Relaxed structures: P4mm BaTiO3(100) on F-43m TbNiSb(100)

5 cells of BaTiO3(100) on 4 of TbNiSb(100), with [012] along [01-1]; the film is strained by +0.5% and −1.1% in the plane and +1.1% along its normal. The learned potential PET-MAD placed the film on the substrate, for up to three pairs of terminations. DFT then relaxed up to 6 Å on each side of the interface, with the rest of the substrate held and the rest of the film rigid, and the same atoms of each slab alone.

The interface (25 Ba, 28 Ni, 75 O, 28 Sb, 28 Tb and 25 Ti atoms), relaxed in r2SCAN+rVV10:
209
Lattice="0 8.932 0 -8.932 0 0 0 0 56" pbc="T T F"
Ni -6.698 0.003 7.538
Ni -2.232 4.469 7.538
Tb -4.383 0.003 8.719
Tb -0.087 0.003 8.719
Sb -6.701 2.226 8.669
Sb -2.236 2.243 8.671
Tb -8.849 4.469 8.719
Tb -4.553 4.469 8.719
Sb -6.702 6.709 8.671
Sb -2.235 6.692 8.669
Ni -4.466 2.236 10.287
Ni 0 2.236 10.287
Ni -4.466 6.702 10.287
Ni 0 6.702 10.287
Tb -6.699 2.226 11.848
Tb -2.235 2.24 11.848
Tb -6.701 6.706 11.848
Tb -2.233 6.692 11.848
Sb -4.46 -0.001 11.851
Sb -0.01 0.001 11.852
Sb -8.926 4.465 11.851
Sb -4.476 4.467 11.852
Ni -6.699 0 13.415
Ni -2.233 0 13.415
Ni -6.699 4.466 13.415
Ni -2.233 4.466 13.415
Tb -4.466 0 14.994
Tb 0 0 14.994
Sb -6.699 2.233 14.994
Sb -2.233 2.233 14.994
Tb -4.466 4.466 14.994
Tb 0 4.466 14.994
Sb -6.699 6.699 14.994
Sb -2.233 6.699 14.994
Ni -4.466 2.233 16.573
Ni 0 2.233 16.573
Ni -4.466 6.699 16.573
Ni 0 6.699 16.573
Sb -4.466 0 18.152
Sb 0 0 18.152
Tb -6.699 2.233 18.152
Tb -2.233 2.233 18.152
Sb -4.466 4.466 18.152
Sb 0 4.466 18.152
Tb -6.699 6.699 18.152
Tb -2.233 6.699 18.152
Ni -6.699 0 19.731
Ni -2.233 0 19.731
Ni -6.699 4.466 19.731
Ni -2.233 4.466 19.731
Tb -4.466 0 21.31
Tb 0 0 21.31
Sb -6.699 2.233 21.31
Sb -2.233 2.233 21.31
Tb -4.466 4.466 21.31
Tb 0 4.466 21.31
Sb -6.699 6.699 21.31
Sb -2.233 6.699 21.31
Ni -4.466 2.233 22.889
Ni 0 2.233 22.889
Ni -4.466 6.699 22.889
Ni 0 6.699 22.889
Tb -6.705 2.221 24.426
Tb -2.227 2.23 24.428
Tb -6.693 6.67 24.409
Tb -2.239 6.705 24.407
Sb -4.474 0.01 24.524
Sb -4.459 4.44 24.537
Sb -0.005 4.47 24.538
Sb -8.927 8.911 24.53
Ni -2.238 0.007 26.063
Ni -6.707 4.427 26.083
Ni -2.226 4.462 26.064
Ni -6.708 8.906 26.053
Sb -6.567 6.713 27.447
Sb -2.412 6.652 27.441
Sb -6.837 2.098 27.502
Sb -2.09 2.336 27.515
Tb -4.359 0.19 27.899
Tb -4.591 4.22 27.936
Tb -8.774 4.69 27.912
Tb -0.193 8.658 27.883
Ni -8.908 2.175 28.915
Ni -4.499 6.657 28.866
O -3.784 0.502 30.075
O -5.248 3.926 30.133
O -8.038 4.82 30.169
O -0.807 8.386 30.184
Ti -2.499 7.257 30.427
O -1.733 5.615 30.517
Ti -6.402 5.753 30.472
Ti -4.566 2.123 30.586
O -7.131 7.522 30.609
Ti -7.929 0.334 30.717
O -6.309 1.251 30.68
O -2.698 3.02 30.698
Ti -1.076 3.761 30.705
O -4.377 6.612 30.658
O -0.027 2.111 30.76
O -6.31 5.604 32.401
O -2.581 7.521 32.418
Ba -1.837 1.125 32.474
O -4.499 2.131 32.46
Ba -7.172 3.025 32.521
Ba -3.653 4.803 32.495
Ba -8.93 6.54 32.499
Ba -5.293 8.315 32.471
O -8.116 0.296 32.569
O -0.848 3.94 32.567
O -3.593 0.375 34.485
O -6.239 1.245 34.494
O -0.021 2.137 34.51
O -2.668 3.019 34.489
Ti -0.94 3.778 34.543
O -5.372 3.938 34.5
O -8.014 4.824 34.523
Ti -6.299 5.6 34.547
O -1.813 5.725 34.496
O -4.442 6.608 34.468
Ti -2.685 7.366 34.522
O -7.14 7.489 34.489
O -0.875 8.368 34.532
Ti -8.071 0.223 34.55
Ti -4.508 2.016 34.554
O -8.047 0.338 36.493
Ba -1.804 1.16 36.497
O -4.474 2.124 36.493
Ba -7.163 2.946 36.497
O -0.901 3.91 36.493
Ba -3.591 4.732 36.497
O -6.261 5.697 36.493
Ba -0.018 6.519 36.497
O -2.688 7.483 36.493
Ba -5.377 8.305 36.497
Ti -8.078 0.192 38.511
O -3.591 0.381 38.505
O -6.23 1.25 38.506
Ti -4.505 1.978 38.511
O -0.018 2.167 38.505
O -2.657 3.036 38.506
Ti -0.932 3.765 38.511
O -5.377 3.953 38.505
O -8.016 4.823 38.506
Ti -6.292 5.551 38.511
O -1.804 5.74 38.505
O -4.444 6.609 38.506
Ti -2.719 7.338 38.511
O -7.163 7.526 38.505
O -0.871 8.396 38.506
O -8.047 0.338 40.514
Ba -1.804 1.16 40.517
O -4.474 2.124 40.514
Ba -7.163 2.946 40.517
O -0.901 3.91 40.514
Ba -3.591 4.732 40.517
O -6.261 5.697 40.514
Ba -0.018 6.519 40.517
O -2.688 7.483 40.514
Ba -5.377 8.305 40.517
Ti -8.078 0.192 42.531
O -3.591 0.381 42.525
O -6.23 1.25 42.526
Ti -4.505 1.978 42.531
O -0.018 2.167 42.525
O -2.657 3.036 42.526
Ti -0.932 3.765 42.531
O -5.377 3.953 42.525
O -8.016 4.823 42.526
Ti -6.292 5.551 42.531
O -1.804 5.74 42.525
O -4.444 6.609 42.526
Ti -2.719 7.338 42.531
O -7.163 7.526 42.525
O -0.871 8.396 42.526
O -8.045 0.335 44.502
Ba -1.805 1.167 44.496
O -4.472 2.121 44.502
Ba -7.164 2.954 44.496
O -0.899 3.908 44.502
Ba -3.591 4.74 44.496
O -6.259 5.694 44.502
Ba -0.018 6.526 44.496
O -2.686 7.481 44.502
Ba -5.377 8.313 44.496
O -3.592 0.336 46.541
O -6.246 1.219 46.541
O -0.019 2.122 46.541
O -2.673 3.006 46.541
O -5.378 3.909 46.541
O -8.032 4.792 46.541
O -1.805 5.695 46.541
O -4.46 6.579 46.541
O -7.165 7.482 46.541
O -0.887 8.365 46.541
Ti -8.07 0.244 46.557
Ti -4.497 2.03 46.557
Ti -0.925 3.817 46.557
Ti -6.284 5.603 46.557
Ti -2.711 7.39 46.557
Ba -1.804 1.17 48.408
Ba -7.164 2.956 48.408
Ba -3.591 4.742 48.408
Ba -0.018 6.529 48.408
Ba -5.377 8.315 48.408
O -8.045 0.331 48.452
O -4.472 2.118 48.452
O -0.899 3.904 48.452
O -6.259 5.691 48.452
O -2.686 7.477 48.452

The strained slab of P4mm BaTiO3(100) alone (25 Ba, 75 O and 25 Ti atoms), relaxed in r2SCAN+rVV10:
125
Lattice="0 8.932 0 -8.932 0 0 0 0 32" pbc="T T F"
O -3.582 0.413 7.039
O -6.198 1.285 7.039
O -0.008 2.199 7.039
O -2.624 3.071 7.039
O -5.367 3.984 7.04
O -7.983 4.858 7.038
O -1.795 5.772 7.039
O -4.412 6.644 7.038
O -7.155 7.559 7.04
O -0.839 8.431 7.039
Ti -8.09 0.18 7.154
Ti -4.518 1.967 7.154
Ti -0.944 3.753 7.154
Ti -6.302 5.538 7.154
Ti -2.731 7.325 7.154
Ba -0.022 6.516 8.95
O -8.042 0.326 9.032
Ba -1.81 1.157 8.95
O -4.469 2.112 9.032
Ba -7.169 2.944 8.951
O -0.895 3.899 9.032
Ba -3.595 4.73 8.951
O -6.255 5.685 9.031
O -2.683 7.471 9.031
Ba -5.382 8.302 8.951
Ti -8.089 0.179 11.044
O -3.591 0.354 11.031
O -6.226 1.231 11.03
Ti -4.517 1.966 11.044
O -0.019 2.14 11.031
O -2.653 3.017 11.029
Ti -0.944 3.752 11.044
O -5.378 3.927 11.031
O -8.013 4.804 11.03
Ti -6.303 5.539 11.044
O -1.805 5.713 11.03
O -4.44 6.59 11.03
Ti -2.73 7.325 11.044
O -7.164 7.499 11.03
O -0.867 8.376 11.03
O -8.05 0.323 13.012
Ba -1.807 1.145 13.015
O -4.477 2.109 13.012
Ba -7.166 2.931 13.015
O -0.904 3.896 13.012
Ba -3.594 4.718 13.015
O -6.263 5.682 13.012
Ba -0.021 6.504 13.015
O -2.691 7.468 13.012
Ba -5.38 8.29 13.015
Ti -8.081 0.177 15.029
O -3.594 0.366 15.023
O -6.233 1.235 15.024
Ti -4.508 1.964 15.029
O -0.021 2.152 15.023
O -2.66 3.021 15.024
Ti -0.935 3.75 15.029
O -5.38 3.938 15.023
O -8.019 4.808 15.024
Ti -6.294 5.536 15.029
O -1.807 5.725 15.023
O -4.446 6.594 15.024
Ti -2.722 7.323 15.029
O -7.166 7.511 15.023
O -0.874 8.381 15.024
O -8.05 0.323 17.032
Ba -1.807 1.145 17.036
O -4.477 2.109 17.032
Ba -7.166 2.931 17.036
O -0.904 3.896 17.032
Ba -3.594 4.718 17.036
O -6.263 5.682 17.032
Ba -0.021 6.504 17.036
O -2.691 7.468 17.032
Ba -5.38 8.29 17.036
Ti -8.081 0.177 19.05
O -3.594 0.366 19.043
O -6.233 1.235 19.045
Ti -4.508 1.964 19.05
O -0.021 2.152 19.043
O -2.66 3.021 19.045
Ti -0.935 3.75 19.05
O -5.38 3.938 19.043
O -8.019 4.808 19.045
Ti -6.294 5.536 19.05
O -1.807 5.725 19.043
O -4.446 6.594 19.045
Ti -2.722 7.323 19.05
O -7.166 7.511 19.043
O -0.874 8.381 19.045
O -8.048 0.32 21.02
Ba -1.807 1.152 21.014
O -4.475 2.106 21.02
Ba -7.167 2.939 21.014
O -0.902 3.893 21.02
Ba -3.594 4.725 21.014
O -6.261 5.679 21.02
Ba -0.021 6.511 21.014
O -2.689 7.466 21.02
Ba -5.38 8.298 21.014
Ti -8.073 0.229 23.075
O -3.595 0.321 23.06
O -6.249 1.204 23.059
Ti -4.5 2.015 23.075
O -0.022 2.107 23.06
O -2.676 2.991 23.059
Ti -0.927 3.802 23.075
O -5.381 3.894 23.06
O -8.035 4.777 23.059
Ti -6.287 5.588 23.075
O -1.808 5.68 23.06
O -4.462 6.564 23.059
Ti -2.714 7.375 23.075
O -7.167 7.467 23.06
O -0.889 8.35 23.059
Ba -1.807 1.155 24.927
Ba -7.166 2.941 24.927
Ba -3.594 4.728 24.927
Ba -0.021 6.514 24.927
Ba -5.38 8.3 24.927
O -8.048 0.317 24.97
O -4.475 2.103 24.97
O -0.902 3.889 24.97
O -6.261 5.676 24.97
O -2.689 7.462 24.97

The interface (25 Ba, 28 Ni, 75 O, 28 Sb, 28 Tb and 25 Ti atoms), relaxed in r2SCAN+rVV10:
209
Lattice="0 8.932 0 -8.932 0 0 0 0 56" pbc="T T F"
Ni -6.698 0.003 7.193
Ni -2.232 4.469 7.193
Sb -6.701 2.226 8.324
Sb -2.236 2.243 8.326
Sb -6.702 6.709 8.326
Sb -2.235 6.692 8.324
Tb -4.383 0.003 8.373
Tb -0.087 0.003 8.373
Tb -8.849 4.469 8.373
Tb -4.553 4.469 8.373
Ni -4.466 2.236 9.942
Ni 0 2.236 9.942
Ni -4.466 6.702 9.942
Ni 0 6.702 9.942
Sb -4.46 -0.001 11.506
Sb -0.01 0.001 11.507
Tb -6.699 2.226 11.503
Tb -2.235 2.24 11.503
Sb -8.926 4.465 11.506
Sb -4.476 4.467 11.507
Tb -6.701 6.706 11.503
Tb -2.233 6.692 11.503
Ni -6.699 0 13.07
Ni -2.233 0 13.07
Ni -6.699 4.466 13.07
Ni -2.233 4.466 13.07
Tb -4.466 0 14.649
Tb 0 0 14.649
Sb -6.699 2.233 14.649
Sb -2.233 2.233 14.649
Tb -4.466 4.466 14.649
Tb 0 4.466 14.649
Sb -6.699 6.699 14.649
Sb -2.233 6.699 14.649
Ni -4.466 2.233 16.228
Ni 0 2.233 16.228
Ni -4.466 6.699 16.228
Ni 0 6.699 16.228
Sb -4.466 0 17.807
Sb 0 0 17.807
Tb -6.699 2.233 17.807
Tb -2.233 2.233 17.807
Sb -4.466 4.466 17.807
Sb 0 4.466 17.807
Tb -6.699 6.699 17.807
Tb -2.233 6.699 17.807
Ni -6.699 0 19.386
Ni -2.233 0 19.386
Ni -6.699 4.466 19.386
Ni -2.233 4.466 19.386
Tb -4.466 0 20.965
Tb 0 0 20.965
Sb -6.699 2.233 20.965
Sb -2.233 2.233 20.965
Tb -4.466 4.466 20.965
Tb 0 4.466 20.965
Sb -6.699 6.699 20.965
Sb -2.233 6.699 20.965
Ni -4.466 2.233 22.544
Ni 0 2.233 22.544
Ni -4.466 6.699 22.544
Ni 0 6.699 22.544
Sb -4.468 0.005 24.107
Tb -6.708 2.235 24.111
Tb -2.224 2.229 24.113
Sb -4.464 4.459 24.107
Sb 0.001 4.472 24.138
Tb -6.695 6.702 24.108
Tb -2.238 6.694 24.11
Sb -0.001 8.924 24.138
Ni -6.688 4.481 25.663
Ni -2.231 4.474 25.669
Ni -6.701 8.921 25.668
Ni -2.245 8.914 25.664
Tb -4.483 0.016 27.23
Tb -4.452 4.445 27.231
Sb -6.641 2.246 27.272
Sb -2.293 2.215 27.275
Tb -8.888 4.639 27.298
Sb -6.626 6.712 27.273
Sb -2.307 6.681 27.278
Tb -0.044 8.754 27.295
Ni -0.001 2.231 28.064
Ni -4.47 6.69 28.796
O -4.465 6.69 30.621
Ba -3.52 0.457 30.899
O -6.221 1.307 30.933
Ba -0.007 2.187 30.926
O -2.707 3.153 30.936
Ba -5.424 3.924 30.902
O -8.081 4.893 30.866
Ba -1.821 5.777 30.868
Ba -7.133 7.523 30.866
O -0.846 8.495 30.866
O -6.217 5.815 32.747
O -2.679 7.584 32.744
O -8.023 0.426 32.825
Ti -6.262 1.239 32.773
O -1.799 1.343 32.805
O -4.455 2.227 32.831
O -7.152 3.133 32.802
Ti -2.707 3.056 32.778
O -0.879 4.021 32.826
Ti -8.085 4.829 32.761
O -3.599 4.949 32.778
O -0.009 6.7 32.801
Ti -0.889 8.401 32.757
O -5.335 8.458 32.778
Ti -4.486 6.627 32.88
Ba -3.568 0.415 34.826
O -6.244 1.327 34.846
Ba -0.01 2.174 34.827
O -2.683 3.146 34.848
Ba -5.386 3.938 34.826
O -8.024 4.924 34.828
Ba -1.773 5.747 34.826
O -4.465 6.692 34.769
Ba -7.181 7.545 34.825
O -0.902 8.475 34.827
O -8.008 0.469 36.805
Ti -6.283 1.197 36.81
O -1.796 1.386 36.803
O -4.435 2.255 36.805
Ti -2.71 2.983 36.81
O -7.155 3.172 36.803
O -0.862 4.041 36.805
Ti -8.069 4.77 36.81
O -3.582 4.958 36.803
O -6.221 5.828 36.805
Ti -4.497 6.556 36.81
O -0.009 6.745 36.803
O -2.649 7.614 36.805
Ti -0.924 8.343 36.81
O -5.369 8.531 36.803
Ba -3.582 0.378 38.816
O -6.252 1.343 38.813
Ba -0.009 2.165 38.816
O -2.679 3.129 38.813
Ba -5.369 3.951 38.816
O -8.039 4.915 38.813
Ba -1.796 5.738 38.816
O -4.466 6.702 38.813
Ba -7.155 7.524 38.816
O -0.893 8.488 38.813
O -8.008 0.469 40.825
Ti -6.283 1.197 40.83
O -1.796 1.386 40.824
O -4.435 2.255 40.825
Ti -2.71 2.983 40.83
O -7.155 3.172 40.824
O -0.862 4.041 40.825
Ti -8.069 4.77 40.83
O -3.582 4.958 40.824
O -6.221 5.828 40.825
Ti -4.497 6.556 40.83
O -0.009 6.745 40.824
O -2.649 7.614 40.825
Ti -0.924 8.343 40.83
O -5.369 8.531 40.824
Ba -3.582 0.378 42.837
O -6.252 1.343 42.833
Ba -0.009 2.165 42.837
O -2.679 3.129 42.833
Ba -5.369 3.951 42.837
O -8.039 4.915 42.833
Ba -1.796 5.738 42.837
O -4.466 6.702 42.833
Ba -7.155 7.524 42.837
O -0.893 8.488 42.833
O -7.999 0.468 44.819
Ti -6.292 1.199 44.804
O -1.796 1.378 44.817
O -4.426 2.254 44.819
Ti -2.719 2.985 44.804
O -7.155 3.164 44.817
O -0.854 4.04 44.819
Ti -8.078 4.772 44.804
O -3.582 4.951 44.817
O -6.213 5.827 44.819
Ti -4.505 6.558 44.804
O -0.009 6.737 44.817
O -2.64 7.613 44.819
Ti -0.933 8.344 44.804
O -5.369 8.524 44.817
O -6.245 1.344 46.811
O -2.672 3.131 46.811
O -8.031 4.917 46.811
O -4.458 6.703 46.811
O -0.886 8.49 46.811
Ba -3.584 0.386 46.891
Ba -0.011 2.173 46.891
Ba -5.37 3.959 46.891
Ba -1.798 5.746 46.891
Ba -7.157 7.532 46.891
Ti -6.292 1.198 48.696
Ti -2.719 2.984 48.696
Ti -8.079 4.771 48.696
Ti -4.506 6.557 48.696
Ti -0.933 8.344 48.696
O -7.97 0.517 48.818
O -1.785 1.431 48.818
O -4.397 2.303 48.818
O -7.145 3.218 48.818
O -0.824 4.09 48.818
O -3.572 5.004 48.818
O -6.183 5.876 48.818
O -8.931 6.791 48.818
O -2.61 7.662 48.818
O -5.358 8.577 48.818

The strained slab of P4mm BaTiO3(100) alone (25 Ba, 75 O and 25 Ti atoms), relaxed in r2SCAN+rVV10:
125
Lattice="0 8.932 0 -8.932 0 0 0 0 32" pbc="T T F"
O -6.249 1.335 7.03
O -2.676 3.121 7.03
O -8.036 4.908 7.03
O -4.463 6.694 7.03
O -0.89 8.481 7.03
Ba -3.584 0.393 7.075
Ba -0.012 2.179 7.075
Ba -5.371 3.966 7.075
Ba -1.798 5.752 7.075
Ba -7.157 7.539 7.075
O -8.024 0.439 8.945
Ti -6.275 1.254 8.93
O -1.794 1.34 8.946
O -4.451 2.225 8.945
Ti -2.703 3.04 8.93
O -7.153 3.126 8.946
O -0.878 4.012 8.945
Ti -8.062 4.827 8.93
O -3.58 4.913 8.946
O -6.237 5.798 8.945
Ti -4.489 6.613 8.93
O -0.007 6.699 8.946
O -2.665 7.584 8.945
Ti -0.916 8.4 8.93
O -5.366 8.486 8.946
Ba -3.584 0.388 10.985
O -6.25 1.339 10.973
Ba -0.011 2.174 10.985
O -2.677 3.125 10.973
Ba -5.37 3.961 10.985
O -8.037 4.912 10.973
Ba -1.798 5.747 10.985
O -4.464 6.698 10.973
Ba -7.157 7.533 10.985
O -0.891 8.484 10.973
O -8.008 0.468 12.953
Ti -6.284 1.196 12.958
O -1.796 1.385 12.952
O -4.435 2.254 12.953
Ti -2.711 2.982 12.958
O -7.155 3.171 12.952
O -0.863 4.04 12.953
Ti -8.07 4.769 12.958
O -3.583 4.957 12.952
O -6.222 5.827 12.953
Ti -4.497 6.555 12.958
O -0.01 6.744 12.952
O -2.649 7.613 12.953
Ti -0.924 8.342 12.958
O -5.369 8.53 12.952
Ba -3.583 0.377 14.965
O -6.253 1.342 14.961
Ba -0.01 2.164 14.965
O -2.68 3.128 14.961
Ba -5.369 3.95 14.965
O -8.039 4.915 14.961
Ba -1.796 5.737 14.965
O -4.466 6.701 14.961
Ba -7.155 7.523 14.965
O -0.893 8.487 14.961
O -8.008 0.468 16.974
Ti -6.284 1.196 16.979
O -1.796 1.385 16.972
O -4.435 2.254 16.974
Ti -2.711 2.982 16.979
O -7.155 3.171 16.972
O -0.863 4.04 16.974
Ti -8.07 4.769 16.979
O -3.583 4.957 16.972
O -6.222 5.827 16.974
Ti -4.497 6.555 16.979
O -0.01 6.744 16.972
O -2.649 7.613 16.974
Ti -0.924 8.342 16.979
O -5.369 8.53 16.972
Ba -3.583 0.377 18.985
O -6.253 1.342 18.981
Ba -0.01 2.164 18.985
O -2.68 3.128 18.981
Ba -5.369 3.95 18.985
O -8.039 4.915 18.981
Ba -1.796 5.737 18.985
O -4.466 6.701 18.981
Ba -7.155 7.523 18.985
O -0.893 8.487 18.981
O -8 0.467 20.968
Ti -6.292 1.198 20.953
O -1.796 1.377 20.966
O -4.427 2.253 20.968
Ti -2.719 2.984 20.953
O -7.155 3.163 20.966
O -0.854 4.039 20.968
Ti -8.079 4.771 20.953
O -3.583 4.95 20.966
O -6.213 5.826 20.968
Ti -4.506 6.557 20.953
O -0.01 6.736 20.966
O -2.64 7.612 20.968
Ti -0.933 8.343 20.953
O -5.369 8.523 20.966
Ba -3.584 0.385 23.039
O -6.245 1.343 22.959
Ba -0.012 2.172 23.039
O -2.672 3.13 22.959
Ba -5.371 3.958 23.039
O -8.032 4.916 22.959
Ba -1.798 5.745 23.039
O -4.459 6.702 22.959
Ba -7.157 7.531 23.039
O -0.886 8.489 22.959
Ti -6.293 1.197 24.845
Ti -2.72 2.983 24.845
Ti -8.079 4.77 24.845
Ti -4.506 6.556 24.845
Ti -0.933 8.342 24.845
O -7.97 0.516 24.966
O -1.786 1.43 24.966
O -4.397 2.302 24.966
O -7.145 3.217 24.966
O -0.824 4.088 24.966
O -3.572 5.003 24.966
O -6.184 5.875 24.966
O 0.001 6.79 24.966
O -2.611 7.661 24.966
O -5.359 8.576 24.966
